Relaxed structures: R-3c CaCO3(10-14) on Fddd InOF(100)

2 cells of CaCO3(10-14) on 2 of InOF(100), with [20-2-1] along [010]; the film is strained by +4.3% and +2.1% in the plane and −1.8% along its normal. The learned potential PET-MAD placed the film on the substrate, for up to three pairs of terminations. DFT then relaxed up to 6 Å on each side of the interface, with the rest of the substrate held and the rest of the film rigid, and the same atoms of each slab alone.

The interface (24 C, 24 Ca, 44 F, 44 In and 116 O atoms), relaxed in r2SCAN+rVV10:
252
Lattice="5.324 6.4843 0 -7.8974 6.4843 0 0 0 50.4" pbc="T T F"
F -6.731 7.365 6.776
F -0.12 7.365 6.776
In 1.622 1.986 8.318
In 0.335 8.47 8.318
O -4.1 8.724 8.302
O 2.511 8.724 8.302
O -4.904 4.08 8.413
O 1.707 4.08 8.413
In -2.83 4.215 8.775
In -4.117 10.7 8.775
F -0.969 5.085 8.902
F -2.255 11.57 8.902
F -0.238 1.673 9.33
F -1.525 8.157 9.33
In -5.718 5.169 10.013
In 0.893 5.169 10.013
O -5.659 7.332 10.066
O 0.952 7.332 10.066
In -3.489 7.76 10.052
In 3.122 7.76 10.052
O -3.494 5.634 10.162
O 3.117 5.634 10.162
F -2.195 3.374 10.821
F -3.482 9.858 10.821
F 1.043 3.311 11.072
F -0.244 9.795 11.072
In 1.074 1.32 11.812
O -0.235 5.61 11.823
In -0.213 7.805 11.812
O -1.522 12.094 11.823
O -1.085 0.945 11.857
O -2.372 7.429 11.857
In -2.377 5.269 11.958
In 4.233 5.269 11.958
F -4.902 8.207 12.673
F 1.709 8.207 12.673
F -4.273 4.923 12.799
F 2.338 4.923 12.799
In -1.709 1.944 13.616
O 0.436 2.356 13.616
O -1.723 4.129 13.616
In 0.422 4.54 13.616
In -2.996 8.429 13.616
O -0.85 8.84 13.616
O -3.01 10.613 13.616
In -0.865 11.024 13.616
F -6.245 6.484 14.496
F -2.939 6.484 14.496
F 0.366 6.484 14.496
F 3.671 6.484 14.496
In 1.597 1.945 15.377
O -2.869 2.356 15.377
O -5.028 4.129 15.377
O 1.582 4.129 15.377
In -2.883 4.54 15.377
In 3.727 4.54 15.377
In 0.31 8.429 15.377
O -4.156 8.84 15.377
F -0.322 1.621 16.257
F -0.965 4.863 16.257
F -1.608 8.105 16.257
F -2.252 11.348 16.257
In -5.657 5.187 17.138
In 0.953 5.187 17.138
O -3.512 5.598 17.138
O 3.098 5.598 17.138
O -5.672 7.371 17.138
O 0.939 7.371 17.138
In -3.527 7.782 17.138
In 3.084 7.782 17.138
F -2.296 3.242 18.019
F 1.009 3.242 18.019
F -3.583 9.726 18.019
F -0.277 9.726 18.019
O -1.08 0.886 18.899
In 1.065 1.298 18.899
In -2.352 5.187 18.899
In 4.259 5.187 18.899
O -6.818 5.598 18.899
O -0.207 5.598 18.899
O -2.366 7.371 18.899
In -0.221 7.782 18.899
F -4.27 4.863 19.78
F 2.34 4.863 19.78
F -4.914 8.105 19.78
F 1.697 8.105 19.78
In -1.709 1.944 20.661
O 0.436 2.356 20.661
O -1.723 4.129 20.661
In 0.422 4.54 20.661
In -2.996 8.429 20.661
O -0.85 8.84 20.661
O -3.01 10.613 20.661
In -0.865 11.024 20.661
F -6.259 6.469 21.542
F -2.796 6.492 21.463
F 3.817 6.506 21.504
F 0.339 6.465 21.552
O -2.858 2.354 22.388
In -2.905 4.559 22.377
In 3.712 4.559 22.382
In -6.27 8.42 22.371
In 0.323 8.426 22.385
O -4.126 8.848 22.424
O 1.558 4.103 22.47
O 0.272 10.591 22.455
F -0.988 4.682 23.348
F -2.266 11.218 23.322
F -0.253 1.734 23.473
F -1.57 8.132 23.48
O -3.532 5.701 24.016
O 3.068 5.684 24.03
O -5.696 7.424 24.161
O 0.93 7.418 24.158
In 3.035 7.863 24.194
In -5.645 5.19 24.278
In 0.953 5.182 24.278
In -3.597 7.861 24.261
F -2.815 3.257 25.045
F -3.985 9.746 25.201
F -0.445 9.814 25.301
F 0.902 3.363 25.525
In -0.539 7.768 25.64
In 0.797 1.286 25.688
In -2.39 5.194 25.761
In 4.214 5.261 25.775
O -0.345 5.675 25.84
O -1.653 12.118 25.851
O -2.567 7.375 26.028
O 4.07 7.461 25.962
F -4.419 5.307 26.506
F 2.233 5.413 26.575
O -5.682 7.912 27.331
O -1.79 4.302 27.606
O 0.059 8.46 27.566
Ca 0.652 4.359 27.944
Ca -0.716 10.83 27.966
O -3.409 11.708 27.964
Ca 3.237 7.279 28.235
O 0.247 1.678 28.322
Ca -3.516 7.274 28.253
C -6.53 7.548 28.27
O -2.958 9.573 28.255
C -0.076 7.431 28.388
C -3.79 10.522 28.393
C -2.684 4 28.51
O 0.925 6.675 28.598
O 2.945 3.901 28.909
O -3.566 4.846 28.867
O -1.206 7.198 28.925
O -6.222 6.572 29.029
O -2.631 2.85 29.055
O -0.088 4.36 30.247
O -0.487 10.098 30.242
O 3.555 6.819 30.485
O -3.958 7.688 30.513
O 0.834 2.529 31.147
Ca -3.522 3.445 31.137
C -0.15 3.367 31.074
Ca -7.382 6.6 31.146
C -1.459 9.853 31.057
O -2.472 10.658 31.082
Ca -0.736 6.567 31.16
C 2.509 6.615 31.214
Ca -4.784 9.833 31.182
C -4.037 6.646 31.267
O 1.552 7.466 31.271
O -3.038 5.849 31.4
O -1.179 3.226 31.839
O -1.394 8.831 31.843
O 2.447 5.513 31.891
O -5.142 6.41 31.899
O -0.136 0.34 33.376
O -4.085 3.582 33.376
O -0.458 5.973 33.358
O -4.407 9.215 33.358
Ca -0.833 2.504 34.108
O 1.5 3.336 34.13
Ca -4.782 5.747 34.108
C -1.478 5.739 34.111
Ca 1.827 5.746 34.11
O -2.449 6.578 34.13
O 2.156 8.155 34.081
C -5.427 8.981 34.111
Ca -2.121 8.988 34.11
C 1.187 8.997 34.105
O -1.793 11.397 34.081
C -2.761 12.239 34.105
O -1.528 4.671 34.844
O -5.476 7.913 34.844
O 4.117 5.522 34.86
O 0.168 8.764 34.86
O -0.546 1.84 36.32
O -4.495 5.082 36.32
O 1.151 5.934 36.338
O -2.797 9.176 36.338
O 2.068 4.022 37.043
O -1.881 7.265 37.043
C -1.566 1.606 37.074
O -2.537 2.445 37.093
C -5.515 4.848 37.074
Ca -2.209 4.855 37.072
C 1.1 4.865 37.067
O -6.486 5.687 37.093
Ca -6.158 8.097 37.072
C -2.849 8.107 37.067
Ca 0.454 8.098 37.07
Ca -3.495 11.34 37.07
O 0.081 4.632 37.822
O 3.709 7.023 37.806
O -3.868 7.874 37.822
O -0.24 10.265 37.806
O 1.062 1.793 39.3
O -2.887 5.035 39.3
O 0.769 7.466 39.298
O -3.18 10.709 39.298
O -1.918 3.161 40.039
C -2.918 3.97 40.021
O 2.683 4.802 40.02
O -5.867 6.403 40.039
C -6.866 7.212 40.021
C -0.272 7.227 40.015
Ca 3.029 7.223 40.048
O -1.265 8.044 40.02
C -4.221 10.469 40.015
Ca -0.92 10.465 40.048
Ca 0.387 3.97 40.051
Ca -3.562 7.212 40.051
O -0.018 0.474 40.731
O -3.966 3.716 40.731
O -0.312 6.155 40.735
O -4.261 9.397 40.735
O 0.694 3.364 42.279
O -3.255 6.606 42.279
O 2.399 7.401 42.285
O -1.549 10.643 42.285
Ca -3.661 3.097 42.908
Ca -7.609 6.339 42.908
Ca -0.976 6.311 42.915
Ca -4.925 9.553 42.915
C -0.354 3.053 42.998
O -1.348 3.895 43.039
O 3.312 5.495 43.036
C -4.303 6.295 42.998
C 2.293 6.307 42.996
O -5.297 7.137 43.039
O -0.637 8.737 43.036
C -1.656 9.55 42.996
O -0.387 1.955 43.625
O -4.336 5.197 43.625
O 1.219 6.057 43.615
O -2.73 9.299 43.615

The strained slab of R-3c CaCO3(10-14) alone (24 C, 24 Ca and 72 O atoms), relaxed in r2SCAN+rVV10:
120
Lattice="5.324 6.4843 0 -7.8974 6.4843 0 0 0 30.24" pbc="T T F"
O -1.556 4.544 7.102
O 4.013 5.403 7.103
O -5.505 7.785 7.102
O 0.064 8.644 7.103
O 0.295 1.847 7.691
C -2.626 4.285 7.728
O -3.653 5.089 7.69
O 1.004 6.692 7.682
C -6.574 7.528 7.727
C 0.017 7.542 7.725
O -2.944 9.934 7.683
C -3.932 10.785 7.724
Ca 0.636 4.272 7.806
Ca -3.313 7.514 7.806
Ca 3.317 7.498 7.811
Ca -0.631 10.74 7.811
O -2.719 3.195 8.445
O 2.913 3.997 8.44
O -6.668 6.437 8.444
O -1.037 7.239 8.441
O -0.017 4.449 9.986
O 3.629 6.885 9.988
O -3.966 7.691 9.986
O -0.319 10.126 9.988
O 0.927 2.552 10.69
Ca -3.368 3.374 10.669
C -0.064 3.373 10.7
O -3.021 5.794 10.692
Ca -7.317 6.617 10.669
C -4.013 6.614 10.698
Ca -0.727 6.633 10.663
C 2.579 6.631 10.697
O 1.577 7.438 10.676
Ca -4.675 9.875 10.663
C -1.37 9.873 10.696
O -2.372 10.68 10.677
O -1.11 3.134 11.413
O 2.551 5.564 11.418
O -5.058 6.376 11.413
O -1.398 8.807 11.418
O -0.104 0.335 12.903
O -4.052 3.577 12.903
O -0.426 5.968 12.885
O -4.375 9.21 12.885
Ca -0.801 2.5 13.635
Ca -4.75 5.742 13.635
C -1.446 5.734 13.639
Ca 1.86 5.741 13.637
O 2.188 8.15 13.609
C -5.394 8.976 13.639
Ca -2.089 8.983 13.637
C 1.22 8.992 13.632
O -1.76 11.392 13.609
C -2.729 12.235 13.632
O 1.532 3.331 13.658
O -2.417 6.573 13.658
O -1.495 4.666 14.371
O 4.149 5.517 14.387
O -5.444 7.908 14.371
O 0.201 8.759 14.387
O -0.514 1.835 15.847
O -4.462 5.077 15.847
O 1.184 5.929 15.865
O -2.765 9.171 15.865
C -1.534 1.601 16.601
O -2.504 2.44 16.62
O 2.1 4.018 16.571
C -5.482 4.843 16.601
Ca -2.177 4.851 16.599
C 1.132 4.86 16.595
O -6.453 5.682 16.62
O -1.848 7.26 16.571
Ca -6.125 8.093 16.599
C -2.816 8.102 16.595
Ca 0.487 8.094 16.597
Ca -3.462 11.336 16.597
O 0.113 4.627 17.349
O 3.741 7.018 17.333
O -3.836 7.869 17.349
O -0.208 10.26 17.333
O 1.095 1.788 18.828
O -2.854 5.03 18.828
O 0.801 7.462 18.826
O -3.148 10.704 18.826
C -2.885 3.965 19.548
O 2.716 4.797 19.547
C -6.834 7.207 19.548
C -0.239 7.222 19.543
O -1.233 8.039 19.547
C -4.188 10.464 19.543
O -1.886 3.156 19.566
Ca 0.42 3.965 19.578
O -5.834 6.398 19.566
Ca -3.529 7.207 19.578
Ca 3.061 7.218 19.575
Ca -0.887 10.46 19.575
O 0.015 0.469 20.258
O -3.934 3.712 20.258
O -0.28 6.151 20.263
O -4.228 9.393 20.263
O 0.727 3.359 21.807
O -3.222 6.601 21.807
O 2.432 7.396 21.813
O -1.517 10.638 21.813
Ca -3.628 3.092 22.436
Ca -7.577 6.335 22.436
Ca -0.944 6.306 22.443
Ca -4.893 9.548 22.443
C -0.322 3.048 22.526
C -4.271 6.29 22.526
C 2.325 6.303 22.524
C -1.624 9.545 22.524
O -1.316 3.89 22.567
O 3.344 5.49 22.564
O -5.264 7.132 22.567
O -0.605 8.732 22.564
O 1.251 6.052 23.142
O -2.697 9.294 23.142
O -0.355 1.95 23.153
O -4.303 5.192 23.153
